Relaxed point defects in Cd5OS4 (I-4m2)

Each is one defect in a periodic cell, named by the atoms that it adds and removes. Nearby atoms may have rearranged, and its site needn't be the most stable one. Unless it was free, the lattice is the bulk crystal's, which may come from another functional.

P in place of one S atom (Cd90O18PS71, charge -1), relaxed in r2SCAN:
180
Lattice="-10.2317 -2.0463 -13.8195 -2.0463 -10.2317 13.8195 -6.139 10.2317 13.8195" pbc="T T T"
S -8.179 -2.057 -9.332
Cd -10.22 -2.046 -7.841
O -10.224 -4.094 -6.907
O -10.223 0 -6.906
Cd -8.179 -4.096 -5.968
Cd -12.263 0.004 -5.961
Cd -8.18 0.005 -5.966
S -12.268 -2.047 -4.482
S -8.187 -2.044 -4.487
S -12.27 2.05 -4.48
Cd -10.233 -6.136 -2.991
Cd -10.227 -2.036 -2.982
Cd -6.141 -2.046 -2.994
Cd -10.226 2.047 -2.984
S -10.239 -8.188 -1.496
S -10.233 -4.093 -1.496
S -6.135 -4.106 -1.513
S -10.229 0.006 -1.484
S -6.151 0.001 -1.493
S -2.054 -0.007 -1.5
S -14.326 4.096 -1.49
S -10.228 4.113 -1.512
Cd -12.285 -8.196 0.001
Cd -12.278 -4.092 0.01
Cd -8.179 -4.094 -0.001
Cd -4.096 -4.093 -0.003
Cd -12.267 0.001 0.045
Cd -8.19 0.002 0.043
Cd -4.102 -0.002 0.004
Cd -0.008 -0.009 0.002
Cd -12.269 4.094 0.002
S -12.281 -10.242 1.5
S -12.281 -6.154 1.494
S -8.182 -6.151 1.491
S -12.259 -2.065 1.506
S -8.198 -2.068 1.499
S -4.097 -2.051 1.5
S -4.098 2.048 1.498
S -12.256 2.069 1.503
S -8.199 2.07 1.501
S -16.374 6.131 1.499
S -12.279 6.151 1.492
Cd -10.229 -10.248 2.995
Cd -10.231 -6.16 2.995
Cd -14.324 -6.137 3.001
Cd -6.14 -6.133 2.998
Cd -14.299 -2.04 3.001
Cd -6.163 -2.041 3
Cd -2.052 -2.05 3
Cd -14.296 2.036 2.999
Cd -6.163 2.039 3.001
Cd -2.055 2.045 2.999
Cd -14.322 6.126 2.997
Cd -10.229 6.154 2.993
Cd -10.227 -1.983 3.096
Cd -10.228 1.977 3.098
S -14.322 -8.188 4.49
S -10.234 -8.211 4.487
S -6.149 -8.18 4.488
S -14.325 -4.096 4.487
S -10.233 -4.144 4.488
S -6.139 -4.095 4.488
S -2.047 -4.095 4.493
S -14.378 0 4.492
S -6.08 -0.001 4.49
S -2.026 -0.002 4.489
S -14.324 4.09 4.488
S -10.232 4.14 4.488
S -6.137 4.095 4.487
P -10.232 -0.003 4.572
Cd -12.281 0.002 5.926
Cd -8.178 0.003 5.918
Cd -12.276 -8.184 5.976
Cd -8.192 -8.184 5.977
Cd -12.271 -4.088 5.979
Cd -8.194 -4.088 5.977
Cd -4.098 -4.087 5.973
Cd -16.395 0.001 5.986
Cd -4.064 0.002 5.99
Cd -16.366 4.091 5.973
Cd -12.27 4.091 5.977
Cd -8.192 4.091 5.976
Cd -4.094 4.092 5.972
Cd -12.274 8.186 5.976
O -8.185 -10.231 6.914
O -12.28 -6.147 6.916
O -8.183 -6.147 6.915
O -4.097 -6.136 6.911
O -12.318 -2.075 6.933
O -8.137 -2.075 6.929
O -4.071 -2.048 6.924
O -16.386 2.05 6.922
O -12.317 2.078 6.933
O -8.138 2.077 6.929
O -4.071 2.052 6.922
O -12.278 6.149 6.917
O -8.179 6.149 6.914
Cd -14.322 -6.137 7.848
Cd -10.231 -6.119 7.849
Cd -6.143 -6.135 7.847
Cd -10.225 -1.984 7.751
Cd -10.226 1.988 7.755
Cd -10.228 6.119 7.846
Cd -6.135 6.133 7.845
Cd -6.141 -10.237 7.85
Cd -2.056 -6.136 7.851
Cd -14.337 -2.049 7.853
Cd -6.121 -2.045 7.854
Cd -2.03 -2.049 7.858
Cd -14.336 2.047 7.853
Cd -6.12 2.05 7.854
S -10.233 -8.175 9.328
S -6.146 -8.189 9.329
S -14.338 -4.1 9.341
S -6.127 -4.099 9.338
S -2.046 -4.096 9.339
S -10.229 -4.044 9.291
S -14.34 -0.001 9.339
S -10.229 0 9.334
S -6.12 0.002 9.34
S -10.225 4.048 9.294
S -14.333 4.097 9.342
S -6.121 4.1 9.345
S -10.236 8.175 9.327
Cd -8.192 -8.184 10.826
Cd -4.103 -8.192 10.821
Cd -16.38 -4.098 10.825
Cd -12.261 -4.081 10.79
Cd -8.199 -4.08 10.794
Cd -4.093 -4.098 10.829
Cd -16.38 -0.001 10.822
Cd -12.274 0 10.802
Cd -8.186 0.003 10.805
Cd -4.084 0.004 10.833
Cd -12.258 4.083 10.793
Cd -8.196 4.082 10.798
Cd -4.082 4.092 10.835
Cd -8.192 8.176 10.821
S -8.187 -6.124 12.306
S -4.097 -6.15 12.323
S -4.09 -2.051 12.322
S -16.382 -2.047 12.322
S -12.281 -2.044 12.311
S -8.181 -2.043 12.313
S -12.277 2.045 12.311
S -8.179 2.047 12.318
S -4.075 2.046 12.337
S -8.188 6.127 12.315
Cd -10.233 -6.137 13.818
Cd -6.152 -6.14 13.817
Cd -14.325 -2.045 13.808
Cd -10.231 -2.039 13.806
Cd -6.141 -2.044 13.818
Cd -14.321 2.044 13.809
Cd -10.23 2.048 13.809
Cd -6.136 2.044 13.82
Cd -6.144 6.126 13.821
S -10.228 -4.078 15.308
S -6.139 -4.093 15.315
S -14.324 -0.001 15.311
S -10.228 0.005 15.314
S -6.132 -0.002 15.321
S -10.229 4.09 15.316
S -6.133 4.088 15.324
Cd -8.188 -4.096 16.819
Cd -12.277 0.01 16.812
Cd -8.179 -0.001 16.817
Cd -8.18 4.09 16.819
S -12.279 -2.025 18.306
S -8.188 -2.045 18.31
S -8.206 2.045 18.31
Cd -10.235 -2.045 19.793
Cd -6.136 -2.043 19.791
Cd -10.245 2.049 19.796
O -6.136 -4.092 20.728
O -10.237 0.002 20.732
O -6.155 -0.002 20.74
Cd -8.195 -0.004 21.671
S -8.193 -2.05 23.152
S -8.196 2.046 23.151

Li in place of one Cd atom (Cd44LiO9S36, charge +1), relaxed in r2SCAN:
90
Lattice="12.2781 0 0 0 12.2781 0 6.139 6.139 13.8195" pbc="T T T"
Cd 8.18 0.019 0.008
Cd 0.043 4.121 0.04
Cd 4.098 4.059 0.007
Cd 8.172 4.133 0.008
Cd 0.041 8.242 0.035
Cd 0.071 12.269 0.005
Cd 8.266 8.321 0.065
S 4.156 6.139 1.449
S 4.052 2.023 1.504
S 12.31 2.05 1.492
S 8.172 2.079 1.493
S 8.182 6.208 1.467
S 12.299 6.177 1.523
S 4.119 10.222 1.493
S 8.329 10.337 1.621
S 12.341 10.269 1.561
Cd 10.252 2.154 2.909
Cd 2.136 6.149 2.926
Cd 6.18 10.193 2.948
Cd 2.028 1.907 3.039
Cd 6.116 2.086 2.965
Cd 6.16 6.191 2.992
Cd 10.202 6.248 2.951
Cd 2.13 10.275 3.063
Cd 10.39 10.347 3.163
S 2.117 4.055 4.426
S 6.16 4.127 4.442
S 6.004 12.273 4.373
S 10.211 4.161 4.464
S 2.073 8.146 4.477
S 6.187 8.206 4.515
S 10.263 8.229 4.537
S 14.127 12.249 4.602
S 10.106 12.551 4.633
Cd 12.336 4.746 5.527
Cd 4.137 4.142 5.936
Cd 3.993 12.238 5.869
Cd 7.941 12.167 5.908
Cd 8.164 4.128 5.965
Cd 4.115 8.208 5.958
Cd 8.214 8.196 6.029
Cd 12.329 8.242 6.003
Li 12.326 11.695 6.031
O 10.965 12.955 5.973
O 4.225 14.329 6.813
O 8.054 14.298 6.761
O 8.205 6.139 6.937
O 4.12 6.153 6.909
O 4.097 10.245 6.917
O 12.32 6.258 7.018
O 8.185 10.245 6.963
O 12.303 10.153 7.001
Cd 9.974 14.081 7.744
Cd 10.227 6.113 7.923
Cd 6.155 6.154 7.867
Cd 14.408 6.197 7.908
Cd 6.111 10.24 7.904
Cd 14.341 10.239 7.86
Cd 10.267 10.267 7.887
Cd 6.18 14.326 7.875
Cd 15.001 14.322 8.313
S 10.29 16.185 9.148
S 10.22 8.175 9.344
S 6.148 16.377 9.341
S 6.148 8.186 9.354
S 14.359 8.221 9.391
S 6.133 12.297 9.371
S 10.261 12.267 9.426
S 14.333 12.254 9.415
S 14.342 16.419 9.379
Cd 8.274 16.338 10.742
Cd 8.191 8.169 10.848
Cd 12.275 8.182 10.821
Cd 12.224 16.337 10.798
Cd 16.402 8.215 10.864
Cd 8.186 12.264 10.868
Cd 12.287 12.327 10.93
Cd 16.406 12.261 10.93
Cd 16.422 16.458 10.899
S 8.229 6.082 12.285
S 12.294 6.108 12.297
S 8.192 10.215 12.338
S 12.281 10.222 12.328
S 8.2 14.344 12.314
S 16.411 14.371 12.34
S 16.403 6.192 12.384
S 16.395 10.232 12.393
S 12.345 14.382 12.383
Cd 10.243 14.336 13.801
Cd 10.258 18.408 13.815

Li in place of one Cd atom (Cd44LiO9S36, charge +2, atomic moments summing to 0.8 μB), loosely relaxed in r2SCAN:
90
Lattice="12.2781 0 0 0 12.2781 0 6.139 6.139 13.8195" pbc="T T T"
Cd 4.103 4.061 0.01
Cd 8.171 4.142 0.002
Cd 0.05 8.234 0.03
Cd 8.262 8.309 0.046
Cd 0.067 12.273 -0.001
Cd 0.04 4.129 0.052
S 4.045 2.022 1.5
S 12.299 2.043 1.51
S 8.154 2.074 1.487
S 4.158 6.139 1.45
S 8.181 6.208 1.468
S 12.302 6.178 1.532
S 4.108 10.222 1.494
S 8.312 10.332 1.604
S 12.348 10.27 1.552
Cd 10.224 2.222 2.88
Cd 2.145 6.151 2.93
Cd 10.199 6.255 2.948
Cd 6.169 10.187 2.943
Cd 2.035 1.911 3.044
Cd 6.098 2.09 2.965
Cd 6.159 6.191 2.993
Cd 2.13 10.279 3.071
Cd 10.376 10.301 3.107
S 2.119 4.056 4.425
S 6.156 4.126 4.444
S 6.016 12.269 4.373
S 10.212 4.171 4.475
S 2.075 8.151 4.478
S 6.184 8.207 4.516
S 10.265 8.235 4.539
S 14.122 12.255 4.61
S 10.1 12.545 4.611
Cd 12.346 4.755 5.524
Cd 4.135 4.141 5.939
Cd 3.993 12.247 5.873
Cd 7.915 12.187 5.941
O 10.937 12.927 5.942
Cd 8.156 4.136 5.963
Cd 4.113 8.203 5.959
Cd 8.21 8.193 6.017
Cd 12.337 8.241 6.004
Li 12.339 11.697 6.05
O 4.234 14.327 6.817
O 8.063 14.298 6.763
O 8.205 6.146 6.938
O 4.122 6.154 6.911
O 4.105 10.247 6.913
O 8.198 10.257 6.949
O 12.319 6.262 7.018
O 12.307 10.149 7.008
Cd 9.959 14.099 7.786
Cd 10.23 6.118 7.921
Cd 6.153 6.158 7.868
Cd 14.405 6.192 7.911
Cd 6.112 10.236 7.898
Cd 10.276 10.243 7.895
Cd 14.349 10.229 7.87
Cd 6.179 14.334 7.886
Cd 14.999 14.319 8.31
S 10.294 16.199 9.157
S 6.157 16.383 9.343
S 6.155 8.191 9.354
S 10.219 8.168 9.357
S 14.364 8.212 9.393
S 14.34 12.25 9.414
S 6.145 12.292 9.366
S 10.267 12.256 9.417
S 14.348 16.415 9.377
Cd 12.283 8.184 10.823
Cd 8.277 16.342 10.752
Cd 12.238 16.338 10.802
Cd 8.191 8.173 10.855
Cd 16.405 8.217 10.864
Cd 8.191 12.256 10.873
Cd 12.297 12.32 10.929
Cd 16.414 12.254 10.929
Cd 16.424 16.453 10.896
S 8.226 6.086 12.289
S 12.285 6.111 12.292
S 12.279 10.219 12.331
S 8.206 14.338 12.311
S 16.42 14.365 12.338
S 16.405 6.19 12.379
S 8.187 10.212 12.351
S 16.401 10.226 12.4
S 12.339 14.376 12.376
Cd 14.314 6.157 13.809
Cd 10.247 14.335 13.805
Cd 10.258 18.405 13.815

Li in place of one Cd atom (Cd89LiO18S72, charge -1), relaxed in r2SCAN:
180
Lattice="-10.2317 -2.0463 -13.8195 -2.0463 -10.2317 13.8195 -6.139 10.2317 13.8195" pbc="T T T"
Cd -10.228 -2.044 -13.802
S -8.333 -2.045 -9.204
Li -10.227 -2.033 -7.698
O -10.227 -4.059 -6.975
O -10.229 -0.034 -6.974
Cd -8.229 -4.034 -6.063
Cd -12.229 -0.056 -6.065
Cd -8.23 -0.056 -6.06
S -12.284 -2.045 -4.487
S -8.166 -2.044 -4.483
S -12.276 2.001 -4.53
Cd -10.228 -6.129 -3.041
Cd -10.225 -2.045 -3.021
Cd -6.127 -2.045 -2.998
Cd -10.23 2.039 -3.037
S -10.238 -8.173 -1.518
S -10.227 -4.093 -1.513
S -6.121 -4.091 -1.491
S -10.226 0.002 -1.512
S -6.122 0.001 -1.491
S -2.037 0.003 -1.496
S -14.323 4.088 -1.507
S -10.24 4.079 -1.51
Cd -12.277 -8.198 0.001
Cd -8.207 -8.199 0.005
Cd -12.276 -4.091 -0.018
Cd -8.184 -4.091 -0.013
Cd -4.077 -4.073 0.018
Cd -12.274 0 -0.016
Cd -8.183 0 -0.01
Cd -4.08 0.001 0.017
Cd -12.284 4.106 0.005
Cd -8.19 4.086 -0.014
S -12.275 -10.232 1.515
S -12.277 -6.135 1.485
S -8.183 -6.138 1.488
S -12.272 -2.046 1.488
S -8.176 -2.045 1.492
S -4.052 -2.035 1.53
S -12.268 2.045 1.489
S -8.177 2.046 1.495
S -4.054 2.04 1.527
S -16.367 6.145 1.518
S -12.314 6.143 1.522
Cd -14.325 -6.141 2.986
Cd -10.231 -6.138 2.989
Cd -6.141 -6.137 2.998
Cd -14.323 -2.047 2.987
Cd -10.225 -2.044 2.991
Cd -6.124 -2.047 2.99
Cd -14.319 2.046 2.989
Cd -10.225 2.048 2.996
Cd -6.124 2.05 2.991
Cd -10.248 6.134 2.993
Cd -10.255 -10.304 3.081
Cd -2.016 -1.97 3.084
Cd -2.016 1.974 3.081
Cd -14.348 6.214 3.081
S -14.324 -8.177 4.479
S -10.232 -8.177 4.476
S -6.143 -8.183 4.489
S -14.327 -4.091 4.48
S -10.23 -4.088 4.482
S -6.137 -4.091 4.488
S -2.046 -4.099 4.477
S -14.324 -0.004 4.481
S -10.228 0 4.487
S -6.135 0.001 4.481
S -14.325 4.085 4.476
S -10.233 4.09 4.49
S -6.141 4.093 4.49
S -1.893 0.003 4.618
Cd -4.041 0 5.895
Cd -12.327 8.188 5.896
Cd -12.278 -8.228 5.984
Cd -8.197 -8.189 5.972
Cd -12.28 -4.104 5.968
Cd -8.186 -4.094 5.971
Cd -4.083 -4.087 5.971
Cd -16.372 0.012 5.971
Cd -12.281 0.002 5.971
Cd -8.182 0.001 5.973
Cd -16.371 4.136 5.983
Cd -12.291 4.099 5.972
Cd -8.188 4.094 5.976
Cd -4.085 4.089 5.973
O -8.189 -10.236 6.887
O -12.277 -6.146 6.902
O -8.185 -6.137 6.91
O -4.091 -6.139 6.908
O -12.276 -2.051 6.902
O -8.181 -2.046 6.908
O -4.086 -2.04 6.886
O -12.276 2.045 6.908
O -8.182 2.046 6.91
O -4.087 2.041 6.886
O -16.368 2.054 6.9
O -12.281 6.146 6.885
O -8.191 6.141 6.91
Cd -6.161 -10.241 7.825
Cd -14.319 -6.16 7.843
Cd -10.236 -6.163 7.846
Cd -6.137 -6.141 7.843
Cd -2.039 -6.117 7.844
Cd -10.228 -2.055 7.841
Cd -14.324 -2.048 7.839
Cd -6.114 -2.039 7.823
Cd -1.995 -1.987 7.753
Cd -6.115 2.036 7.822
Cd -14.328 2.07 7.846
Cd -10.23 2.051 7.843
Cd -6.141 6.136 7.842
Cd -10.254 6.151 7.827
S -10.228 -8.232 9.295
S -6.137 -8.194 9.321
S -14.325 -4.099 9.318
S -10.233 -4.105 9.325
S -6.135 -4.086 9.32
S -2.042 -4.043 9.286
S -14.332 0.006 9.317
S -10.243 -0.003 9.323
S -6.147 -0.002 9.322
S -14.319 4.142 9.292
S -10.234 4.104 9.324
S -6.137 4.084 9.319
S -10.221 8.189 9.327
Cd -8.193 -8.199 10.803
Cd -4.091 -8.189 10.814
Cd -16.368 -4.093 10.816
Cd -12.281 -4.099 10.815
Cd -8.181 -4.106 10.813
Cd -4.074 -4.091 10.797
Cd -16.374 0 10.816
Cd -12.291 -0.001 10.815
Cd -8.193 -0.004 10.811
Cd -4.096 0 10.808
Cd -12.289 4.103 10.809
Cd -8.184 4.098 10.812
Cd -4.078 4.089 10.799
Cd -8.178 8.19 10.821
S -8.179 -6.154 12.317
S -4.09 -6.136 12.31
S -12.297 -2.051 12.317
S -8.2 -2.055 12.313
S -16.374 -2.047 12.316
S -4.099 -2.05 12.312
S -12.299 2.049 12.314
S -8.199 2.045 12.313
S -4.097 2.048 12.314
S -8.176 6.142 12.322
Cd -6.129 -6.16 13.825
Cd -10.247 -2.052 13.816
Cd -6.148 -2.052 13.809
Cd -14.338 -2.049 13.834
Cd -10.25 2.046 13.811
Cd -6.147 2.043 13.809
Cd -6.131 6.154 13.831
S -10.244 -4.101 15.313
S -6.149 -4.097 15.311
S -14.363 -0.006 15.34
S -10.247 -0.002 15.313
S -6.148 -0.004 15.312
S -10.236 4.092 15.313
S -6.138 4.089 15.309
Cd -8.194 -4.096 16.816
Cd -12.298 0.005 16.812
Cd -8.196 -0.001 16.813
Cd -8.185 4.093 16.812
S -12.283 -2.046 18.299
S -8.193 -2.047 18.306
S -8.189 2.044 18.304
Cd -10.24 -2.045 19.793
Cd -6.141 -2.047 19.789
Cd -10.234 2.05 19.792
O -6.141 -4.09 20.728
O -10.236 0.001 20.726
O -6.14 0.003 20.721
Cd -8.188 0.004 21.66
S -8.182 -2.043 23.142
S -8.185 2.056 23.138

Bi in place of one S atom (BiCd45O9S35, charge -1), loosely relaxed in r2SCAN:
90
Lattice="12.2781 0 0 0 12.2781 0 6.139 6.139 13.8195" pbc="T T T"
Cd 4.045 8.187 0.041
Cd 8.233 8.188 0.043
Cd 12.278 8.182 0.005
S 4.08 2.042 1.457
S 8.195 2.05 1.458
S 12.274 2.043 1.456
S 4.046 6.088 1.452
S 8.204 6.097 1.464
S 12.267 6.122 1.482
S 12.28 10.243 1.48
S 4.063 10.281 1.456
S 8.219 10.286 1.453
Cd 6.138 2.029 2.942
Cd 6.114 6.005 2.944
Cd 2.038 2.042 2.963
Cd 10.233 2.043 2.965
Cd 2.035 6.134 3
Cd 10.219 6.133 3.001
Cd 2.051 10.233 2.998
Cd 10.23 10.233 2.995
Cd 6.142 10.324 2.95
S 6.141 3.988 4.502
S 2.053 4.072 4.462
S 10.235 4.073 4.464
S 10.335 8.184 4.459
S 14.247 8.183 4.46
S 2.053 12.291 4.464
S 6.145 12.35 4.5
S 10.236 12.291 4.462
Bi 6.169 8.162 4.641
Cd 12.285 4.088 5.93
Cd 12.284 12.29 5.932
Cd 4.089 4.085 5.979
Cd 8.197 4.094 5.977
Cd 12.291 8.188 6.029
Cd 4.092 12.283 5.977
Cd 8.198 12.29 5.977
Cd 3.881 8.175 6.13
Cd 8.443 8.192 6.155
O 12.285 6.11 6.922
O 12.286 10.265 6.922
O 4.069 14.322 6.926
O 8.209 14.33 6.924
O 12.281 14.328 6.893
O 3.987 6.049 6.995
O 8.297 6.055 6.997
O 3.995 10.311 6.983
O 8.297 10.325 6.996
Cd 6.142 6.229 7.664
Cd 6.145 10.161 7.666
Cd 6.14 14.33 7.84
Cd 10.245 14.333 7.842
Cd 14.314 14.326 7.849
Cd 10.298 6.059 7.933
Cd 14.27 6.059 7.941
Cd 10.3 10.33 7.931
Cd 14.278 10.32 7.926
S 6.133 4.159 9.238
S 6.135 12.227 9.242
S 6.126 8.195 9.288
S 10.238 8.195 9.299
S 14.304 8.193 9.304
S 14.291 12.34 9.413
S 10.26 12.35 9.413
S 10.259 16.315 9.414
S 14.286 16.311 9.417
Cd 8.157 8.184 10.753
Cd 12.271 8.188 10.802
Cd 16.379 8.192 10.764
Cd 8.135 12.29 10.777
Cd 16.415 12.29 10.781
Cd 8.131 16.362 10.775
Cd 16.414 16.362 10.779
Cd 12.276 12.319 10.917
Cd 12.271 16.333 10.921
S 8.163 6.147 12.26
S 16.392 6.148 12.264
S 12.277 6.163 12.318
S 8.159 10.225 12.259
S 12.274 10.213 12.321
S 16.385 10.231 12.269
S 8.167 14.326 12.302
S 16.387 14.326 12.305
S 12.278 14.325 12.439
Cd 6.14 6.131 13.787
Cd 10.196 6.153 13.761
Cd 14.361 6.161 13.763
Cd 6.137 10.235 13.787
Cd 10.19 10.211 13.762
Cd 14.355 10.227 13.77

Bi in place of one S atom (BiCd45O9S35, charge +1, atomic moments summing to 1.5 μB), relaxed in r2SCAN:
90
Lattice="12.2781 0 0 0 12.2781 0 6.139 6.139 13.8195" pbc="T T T"
Cd 0.001 4.105 0.001
Cd 12.28 8.18 0.018
Cd 12.276 12.267 0.001
S 4.018 6.092 1.419
S 8.268 6.089 1.42
S 4.011 10.261 1.423
S 8.261 10.26 1.426
S 4.107 2.039 1.486
S 8.171 2.035 1.487
S 12.275 2.046 1.477
S 12.28 6.139 1.519
S 12.273 10.227 1.516
Cd 6.141 5.912 2.701
Cd 6.134 10.481 2.686
Cd 2.044 2.044 2.961
Cd 6.138 2.041 2.998
Cd 10.232 2.041 2.965
Cd 2.043 6.136 3.02
Cd 10.242 6.133 3.025
Cd 2.031 10.228 3.021
Cd 10.239 10.225 3.026
S 2.07 4.075 4.47
S 6.147 4.112 4.481
S 10.222 4.072 4.475
S 2.13 8.181 4.517
Bi 6.165 8.172 4.54
S 10.156 8.179 4.524
S 6.145 12.244 4.486
S 2.068 12.29 4.467
S 10.221 12.287 4.472
Cd 12.287 4.077 5.91
Cd 12.285 8.19 5.918
Cd 12.286 12.306 5.91
Cd 4.09 4.089 5.974
Cd 8.202 4.089 5.979
Cd 4.084 12.293 5.979
Cd 8.204 12.291 5.982
Cd 3.894 8.195 6.377
Cd 8.411 8.195 6.413
O 12.281 6.132 6.86
O 12.279 10.248 6.859
O 4.094 14.33 6.904
O 8.185 14.329 6.904
O 12.281 14.329 6.881
O 4.051 6.081 6.994
O 8.231 6.078 7.001
O 4.044 10.305 7.003
O 8.236 10.308 7.011
Cd 6.14 14.33 7.847
Cd 10.244 14.331 7.822
Cd 14.317 14.332 7.827
Cd 6.14 6.117 7.863
Cd 10.32 6.05 7.901
Cd 14.25 6.058 7.897
Cd 6.139 10.272 7.854
Cd 10.321 10.339 7.906
Cd 14.244 10.331 7.901
S 6.128 8.196 9.291
S 10.2 8.192 9.253
S 14.333 8.192 9.261
S 6.133 12.301 9.33
S 6.134 16.361 9.33
S 10.237 12.344 9.379
S 14.307 12.339 9.376
S 10.236 16.321 9.375
S 14.307 16.327 9.373
Cd 12.266 8.182 10.745
Cd 8.165 8.185 10.788
Cd 16.372 8.183 10.791
Cd 8.164 12.287 10.821
Cd 16.379 12.285 10.822
Cd 8.166 16.362 10.822
Cd 16.379 16.357 10.822
Cd 12.273 12.305 10.865
Cd 12.272 16.343 10.863
S 8.156 6.15 12.285
S 16.394 6.145 12.286
S 12.273 6.164 12.284
S 8.157 10.221 12.284
S 12.276 10.202 12.281
S 16.398 10.22 12.286
S 8.162 14.324 12.321
S 16.395 14.321 12.322
S 12.28 14.325 12.375
Cd 10.208 6.184 13.746
Cd 14.343 6.18 13.746
Cd 10.21 10.175 13.744
Cd 14.345 10.172 13.745
Cd 10.204 14.314 13.799
Cd 14.356 14.313 13.803

Bi in place of one S atom (BiCd45O9S35, charge +3), loosely relaxed in r2SCAN:
90
Lattice="12.2781 0 0 0 12.2781 0 6.139 6.139 13.8195" pbc="T T T"
Cd 12.286 4.136 0.043
Cd 12.282 8.219 0.019
Cd 12.271 12.265 0.066
S 4.011 6.078 1.434
S 4.054 1.966 1.456
S 8.192 1.979 1.517
S 12.228 2.068 1.5
S 8.281 6.083 1.47
S 12.245 6.188 1.54
S 4.06 10.158 1.499
S 8.269 10.165 1.524
S 12.284 10.222 1.575
Cd 6.157 5.31 2.359
Cd 6.168 10.342 2.754
Cd 6.096 1.697 2.859
Cd 2.002 2.012 2.94
Cd 10.235 2.059 3.033
Cd 1.988 6.237 3.014
Cd 10.248 6.174 3.081
Cd 2.033 10.171 3.053
Cd 10.278 10.237 3.097
S 6.012 3.762 4.35
S 2.032 4.102 4.389
S 2.069 12.277 4.472
S 10.216 12.304 4.549
S 10.215 4.127 4.558
S 2.339 8.183 4.631
S 10.151 8.187 4.612
S 6.051 12.096 4.58
Bi 5.176 6.811 4.957
Cd 4.857 9.577 5.368
Cd 8.07 3.818 5.707
Cd 12.375 8.251 5.846
Cd 3.962 3.842 5.922
Cd 12.333 4.05 5.944
Cd 8.079 8.373 6.036
Cd 8.17 12.275 6.01
Cd 12.315 12.309 5.977
O 7.011 6.488 6.093
Cd 3.957 12.575 6.094
O 4.229 5.991 6.703
O 12.509 6.168 6.761
O 12.317 10.234 6.869
O 8.155 14.302 6.944
O 12.288 14.342 6.941
O 8.152 10.284 7.006
O 4.133 10.611 7.075
O 4.078 14.411 7.186
Cd 14.52 6.279 7.692
Cd 14.345 10.224 7.849
Cd 10.301 10.253 7.831
Cd 10.237 14.331 7.847
Cd 6.182 14.357 8.011
Cd 6.051 6.142 8.088
Cd 6.153 10.356 8.103
Cd 14.212 14.379 8.092
Cd 11.003 6.165 8.261
S 14.339 4.278 9.299
S 10.235 8.216 9.346
S 14.358 8.184 9.321
S 10.225 12.283 9.319
S 10.237 16.378 9.337
S 6.163 8.224 9.392
S 14.301 12.251 9.374
S 6.189 16.399 9.437
S 6.158 12.378 9.504
Cd 12.25 12.223 10.829
Cd 16.348 16.378 10.849
Cd 8.199 8.151 10.882
Cd 12.334 8.206 10.862
Cd 16.374 8.184 10.867
Cd 8.248 12.299 10.887
Cd 16.326 12.309 10.874
Cd 12.323 16.345 10.85
Cd 8.235 16.387 10.911
S 12.301 6.124 12.328
S 16.408 6.136 12.342
S 8.141 10.224 12.309
S 16.424 10.239 12.317
S 12.302 14.292 12.307
S 16.381 14.355 12.349
S 8.167 6.138 12.374
S 12.291 10.22 12.381
S 8.196 14.337 12.365
Cd 10.164 10.126 13.747
Cd 14.413 10.126 13.77
Cd 10.268 14.28 13.774
Cd 14.329 14.286 13.791
Cd 10.239 18.345 13.78
Cd 14.369 18.365 13.8

Bi in place of one S atom (BiCd45O9S35, charge +2, atomic moments summing to 0.7 μB), loosely relaxed in r2SCAN:
90
Lattice="12.2781 0 0 0 12.2781 0 6.139 6.139 13.8195" pbc="T T T"
Cd 12.259 0.056 0.01
Cd 12.279 4.148 0.018
Cd 12.243 8.194 0.024
S 8.225 1.929 1.436
S 8.307 6.036 1.399
S 4.089 1.956 1.49
S 12.289 2.092 1.496
S 4.061 6.048 1.471
S 12.305 6.174 1.542
S 8.157 10.14 1.5
S 3.941 10.165 1.469
S 12.166 10.269 1.473
Cd 6.215 5.472 2.572
Cd 6.037 10.45 2.684
Cd 6.179 1.68 2.878
Cd 10.239 2.032 2.969
Cd 2.043 2.099 2.988
Cd 10.258 6.128 3.023
Cd 2.065 6.163 3.034
Cd 1.877 10.265 2.979
Cd 10.183 10.258 3.034
S 6.268 3.689 4.343
S 2.119 4.127 4.521
S 10.259 4.071 4.463
S 2.032 8.235 4.51
S 10.117 8.192 4.487
S 2.047 12.309 4.462
S 10.211 12.297 4.498
S 6.116 12.038 4.568
Bi 5.949 7.219 4.885
Cd 4.115 9.156 5.578
Cd 4.25 4.042 5.828
Cd 8.211 4.049 5.92
Cd 12.305 4.089 5.906
Cd 12.213 8.271 5.913
Cd 12.278 12.334 5.942
Cd 8.21 12.307 6.017
Cd 4.044 12.549 5.978
Cd 8.357 8.29 6.294
O 4.956 6.077 6.37
O 12.149 6.178 6.807
O 8.22 6.103 6.869
O 12.25 10.282 6.897
O 8.196 14.332 6.934
O 12.287 14.362 6.903
O 8.194 10.312 7.034
O 4.112 14.464 6.999
O 4.001 10.626 7.084
Cd 10.197 6.084 7.868
Cd 6.102 10.319 7.914
Cd 14.214 10.361 7.937
Cd 10.256 14.35 7.855
Cd 6.183 14.36 7.911
Cd 14.303 14.409 7.863
Cd 10.285 10.326 7.957
Cd 6.342 6.118 8.096
Cd 13.752 6.229 8.212
S 6.14 8.247 9.338
S 10.223 8.18 9.3
S 14.321 8.289 9.378
S 6.137 12.337 9.382
S 10.223 12.353 9.389
S 14.279 12.401 9.389
S 6.149 16.341 9.434
S 10.233 16.364 9.37
S 14.337 16.433 9.364
Cd 8.184 8.213 10.831
Cd 16.401 8.176 10.845
Cd 16.35 12.298 10.822
Cd 12.235 8.208 10.875
Cd 8.17 12.29 10.852
Cd 12.256 12.283 10.873
Cd 8.209 16.334 10.893
Cd 12.269 16.323 10.863
Cd 16.378 16.373 10.88
S 12.24 6.119 12.319
S 16.367 6.147 12.32
S 8.13 6.153 12.294
S 8.166 10.237 12.32
S 16.421 10.24 12.286
S 16.36 14.325 12.334
S 12.269 10.234 12.359
S 8.152 14.305 12.37
S 12.249 14.316 12.37
Cd 14.388 10.099 13.74
Cd 10.188 10.125 13.791
Cd 10.201 14.234 13.811
Cd 14.316 14.251 13.787
Cd 14.316 18.316 13.761
Cd 10.156 18.373 13.764
